Relaxed crystal structures

HgReO3 (Pmmm), relaxed in r2SCAN+rVV10:
{"group": "Pmmm", "cell": {"a": 2.788, "b": 3.735, "c": 7.01}, "sites": [["Hg", "1a", 0, 0, 0], ["Re", "1h", 0.5, 0.5, 0.5], ["O", "1d", 0.5, 0, 0.5], ["O", "2r", 0, 0.5, 0.3062]]}

HgReO3 (Pm-3m), relaxed in r2SCAN+rVV10:
{"group": "Pm-3m", "cell": {"a": 3.902}, "sites": [["Hg", "1a", 0, 0, 0], ["Re", "1b", 0.5, 0.5, 0.5], ["O", "3c", 0, 0.5, 0.5]]}

HgReO3 (P4mm), relaxed in r2SCAN+rVV10:
{"group": "P4mm", "cell": {"a": 3.743, "c": 22.039}, "sites": [["Re", "1a", 0, 0, 0], ["Re", "1a", 0, 0, 0.1694], ["Re", "1a", 0, 0, 0.3395], ["Re", "1a", 0, 0, 0.5104], ["O", "2c", 0.5, 0, 0.9955], ["O", "2c", 0.5, 0, 0.1684], ["O", "2c", 0.5, 0, 0.3387], ["O", "2c", 0.5, 0, 0.5082], ["O", "1a", 0, 0, 0.0836], ["O", "1a", 0, 0, 0.2529], ["O", "1a", 0, 0, 0.4236], ["O", "1a", 0, 0, 0.5917], ["Hg", "1b", 0.5, 0.5, 0.6444], ["Hg", "1a", 0, 0, 0.7208], ["Hg", "1b", 0.5, 0.5, 0.8006], ["Hg", "1a", 0, 0, 0.8726]]}

HgReO3 (P4mm), relaxed in r2SCAN+rVV10:
{"group": "P4mm", "cell": {"a": 3.74, "c": 88.929}, "sites": [["Re", "1a", 0, 0, 0.0001], ["Re", "1a", 0, 0, 0.042], ["Re", "1a", 0, 0, 0.084], ["Re", "1a", 0, 0, 0.126], ["Re", "1a", 0, 0, 0.1681], ["Re", "1a", 0, 0, 0.2102], ["Re", "1a", 0, 0, 0.2523], ["Re", "1a", 0, 0, 0.2944], ["Re", "1a", 0, 0, 0.3364], ["Re", "1a", 0, 0, 0.3785], ["Re", "1a", 0, 0, 0.4206], ["Re", "1a", 0, 0, 0.4627], ["Re", "1a", 0, 0, 0.5047], ["Re", "1a", 0, 0, 0.5469], ["Re", "1a", 0, 0, 0.589], ["Re", "1a", 0, 0, 0.6317], ["O", "2c", 0.5, 0, 0.9989], ["O", "2c", 0.5, 0, 0.0418], ["O", "2c", 0.5, 0, 0.084], ["O", "2c", 0.5, 0, 0.1261], ["O", "2c", 0.5, 0, 0.1681], ["O", "2c", 0.5, 0, 0.2102], ["O", "2c", 0.5, 0, 0.2523], ["O", "2c", 0.5, 0, 0.2943], ["O", "2c", 0.5, 0, 0.3364], ["O", "2c", 0.5, 0, 0.3785], ["O", "2c", 0.5, 0, 0.4206], ["O", "2c", 0.5, 0, 0.4627], ["O", "2c", 0.5, 0, 0.5047], ["O", "2c", 0.5, 0, 0.5468], ["O", "2c", 0.5, 0, 0.5888], ["O", "2c", 0.5, 0, 0.6307], ["O", "1a", 0, 0, 0.0208], ["O", "1a", 0, 0, 0.0628], ["O", "1a", 0, 0, 0.105], ["O", "1a", 0, 0, 0.1471], ["O", "1a", 0, 0, 0.1891], ["O", "1a", 0, 0, 0.2313], ["O", "1a", 0, 0, 0.2733], ["O", "1a", 0, 0, 0.3154], ["O", "1a", 0, 0, 0.3574], ["O", "1a", 0, 0, 0.3996], ["O", "1a", 0, 0, 0.4416], ["O", "1a", 0, 0, 0.4837], ["O", "1a", 0, 0, 0.5257], ["O", "1a", 0, 0, 0.5678], ["O", "1a", 0, 0, 0.6098], ["O", "1a", 0, 0, 0.6514], ["Hg", "1b", 0.5, 0.5, 0.667], ["Hg", "1a", 0, 0, 0.6865], ["Hg", "1b", 0.5, 0.5, 0.7072], ["Hg", "1a", 0, 0, 0.7277], ["Hg", "1b", 0.5, 0.5, 0.7485], ["Hg", "1a", 0, 0, 0.769], ["Hg", "1b", 0.5, 0.5, 0.7894], ["Hg", "1a", 0, 0, 0.8099], ["Hg", "1b", 0.5, 0.5, 0.83], ["Hg", "1a", 0, 0, 0.8503], ["Hg", "1b", 0.5, 0.5, 0.8704], ["Hg", "1a", 0, 0, 0.8903], ["Hg", "1b", 0.5, 0.5, 0.9103], ["Hg", "1a", 0, 0, 0.9297], ["Hg", "1b", 0.5, 0.5, 0.9499], ["Hg", "1a", 0, 0, 0.9684]]}

HgReO3 (P-1), relaxed in r2SCAN+rVV10:
{"group": "P-1", "cell": {"a": 3.741, "b": 4, "c": 9.371, "alpha": 78.36, "beta": 88.85, "gamma": 89.5}, "sites": [["Re", "2i", -0.0029, 0.1393, 0.1122], ["O", "2i", 1.0026, 0.3552, 0.8955], ["O", "2i", 0.4961, 0.1453, 0.1125], ["O", "2i", -0.0142, 0.0426, 0.3181], ["Hg", "2i", 0.3137, 0.3415, 0.423]]}

HgReO3 (Pn-3), relaxed in r2SCAN+rVV10:
{"group": "Pn-3", "origin": 1, "cell": {"a": 9.4}, "sites": [["Re", "12g", 0.3591, 0.5, 0], ["O", "12f", 0.3456, 0, 0], ["O", "24h", 0.0003, 0.3661, 0.2981], ["Hg", "8e", 0.8829, 0.8829, 0.8829], ["Hg", "4b", 0.25, 0.25, 0.25]]}

HgReO3 (I4mm), relaxed in r2SCAN+rVV10:
{"group": "I4mm", "cell": {"a": 3.74, "c": 46.185}, "sites": [["Re", "2a", 0, 0, 0], ["Re", "2a", 0, 0, 0.0809], ["Re", "2a", 0, 0, 0.1621], ["Re", "2a", 0, 0, 0.2439], ["O", "4b", 0, 0.5, 0.9979], ["O", "4b", 0, 0.5, 0.0804], ["O", "4b", 0, 0.5, 0.1616], ["O", "4b", 0, 0.5, 0.2421], ["O", "2a", 0, 0, 0.0399], ["O", "2a", 0, 0, 0.1208], ["O", "2a", 0, 0, 0.202], ["O", "2a", 0, 0, 0.282], ["Hg", "2a", 0, 0, 0.3333], ["Hg", "2a", 0, 0, 0.8666], ["Hg", "2a", 0, 0, 0.4055], ["Hg", "2a", 0, 0, 0.9392]]}

HgReO3 (P4/nmm), relaxed in r2SCAN+rVV10:
{"group": "P4/nmm", "origin": 1, "cell": {"a": 5.268, "c": 22.835}, "sites": [["Re", "2c", 0, 0.5, 0.7602], ["Re", "2c", 0, 0.5, 0.924], ["Re", "2c", 0, 0.5, 0.0898], ["Re", "2c", 0, 0.5, 0.258], ["O", "2c", 0, 0.5, 0.8372], ["O", "2c", 0, 0.5, 0.0024], ["O", "2c", 0, 0.5, 0.1688], ["O", "2c", 0, 0.5, 0.3346], ["O", "8j", 0.2501, 0.2499, 0.083], ["O", "8j", 0.2527, 0.2473, 0.2508], ["Hg", "2c", 0, 0.5, 0.6352], ["Hg", "4f", 0, 0, 0.4191], ["Hg", "2c", 0, 0.5, 0.4916]]}

HgReO3 (P21/m), relaxed in r2SCAN+rVV10:
{"group": "P2_1/m", "cell": {"a": 5.179, "b": 5.237, "c": 6.911, "beta": 110.37}, "sites": [["Re", "2e", 0.2741, 0.25, 0.0519], ["O", "2e", 0.3997, 0.25, 0.3175], ["O", "2a", 0, 0, 0], ["O", "2b", 0.5, 0, 0], ["Hg", "2e", 0.0887, 0.25, 0.5873]]}

HgReO3 (P-1), relaxed in r2SCAN+rVV10:
{"group": "P-1", "cell": {"a": 3.741, "b": 7.53, "c": 22.652, "alpha": 85.31, "beta": 85.66, "gamma": 90.01}, "sites": [["Hg", "2i", 0.1881, 0.3423, 0.5815], ["Hg", "2i", 0.2801, 0.9554, 0.4468], ["Hg", "2i", 0.3076, 0.3462, 0.4424], ["Hg", "2i", 0.3596, 0.6753, 0.3114], ["Re", "1a", 0, 0, 0], ["Re", "1c", 0, 0.5, 0], ["Re", "2i", 0.0757, 0.0466, 0.8348], ["Re", "2i", 0.0757, 0.535, 0.8348], ["Re", "2i", 0.1274, 0.8187, 0.7221], ["O", "1d", 0.5, 0, 0], ["O", "1e", 0.5, 0.5, 0], ["O", "2i", 0.0019, 0.251, 0.9959], ["O", "2i", 0.0383, 0.0101, 0.9163], ["O", "2i", 0.0383, 0.5312, 0.9163], ["O", "2i", 0.0764, 0.2912, 0.8332], ["O", "2i", 0.0814, 0.7938, 0.8223], ["O", "2i", 0.1159, 0.0494, 0.7471], ["O", "2i", 0.1158, 0.5755, 0.7469], ["O", "2i", 0.1625, 0.8391, 0.6463], ["O", "2i", 0.3752, 0.1829, 0.2721], ["O", "2i", 0.4237, 0.4631, 0.1665], ["O", "2i", 0.4237, 0.9547, 0.1665]]}

HgReO3 (Pmma), no spin, relaxed in r2SCAN+rVV10:
{"group": "Pmma", "cell": {"a": 7.5, "b": 3.742, "c": 44.769}, "sites": [["Hg", "2e", 0.25, 0, 0.3407], ["Hg", "4j", -0.004, 0.5, 0.6215], ["Hg", "2e", 0.25, 0, 0.5847], ["Hg", "2e", 0.25, 0, 0.4223], ["Hg", "4j", 0.0127, 0.5, 0.5408], ["Hg", "2e", 0.25, 0, 0.4992], ["Re", "2a", 0, 0, 0], ["Re", "4i", 0, 0, 0.0834], ["Re", "4i", 0, 0, 0.1668], ["Re", "4i", 0.0061, 0, 0.2498], ["Re", "2e", 0.25, 0, 0.6937], ["O", "2b", 0, 0.5, 0], ["O", "2e", 0.25, 0, 0.0018], ["O", "2e", 0.25, 0, 0.0816], ["O", "2e", 0.25, 0, 0.9146], ["O", "4j", 0, 0.5, 0.0834], ["O", "2e", 0.25, 0, 0.169], ["O", "2e", 0.25, 0, 0.8352], ["O", "4j", 0, 0.5, 0.1671], ["O", "2e", 0.25, 0, 0.2505], ["O", "2e", 0.25, 0, 0.7434], ["O", "4j", 0.0037, 0.5, 0.2504], ["O", "2e", 0.25, 0, 0.6554], ["O", "2f", 0.25, 0.5, 0.6962], ["O", "4i", 0.0119, 0, 0.7059], ["O", "4i", 0.0107, 0, 0.7911], ["O", "4i", -0.0125, 0, 0.8749], ["O", "4i", 0.0111, 0, 0.9581]]}
